Relaxed point defects in PrPd2Ga (Pnma)

Each is one defect in a periodic cell, named by the atoms that it adds and removes. Nearby atoms may have rearranged, and its site needn't be the most stable one. Unless it was free, the lattice is the bulk crystal's, which may come from another functional.

One interstitial H atom (Ga4HPd8Pr4), relaxed in r2SCAN with the lattice free:
17
Lattice="0.0132 0.0032 -5.7657 -0.0276 -7.0963 -5.762 -7.6815 -0.04 -5.7478" pbc="T T T"
Pd -6.38 -6.78 -13.686
Ga -4.768 -5.294 -12.33
Pd -2.474 -6.785 -12.047
Pd -5.159 -3.226 -10.826
Pr -7.378 -5.51 -10.593
Ga -6.724 -1.724 -9.465
Pr -3.552 -5.463 -9.449
Pd -1.284 -3.251 -9.233
Pd -6.334 -4.012 -8.178
Ga -0.893 -5.265 -7.701
Pr -4.129 -2.012 -7.721
Pr -0.26 -1.91 -6.578
Pd -2.487 -4.021 -6.127
Pd -5.124 -0.466 -5.296
Ga -2.889 -1.795 -4.848
Pd -1.29 -0.461 -3.336
H -2.628 -0.186 -2.253
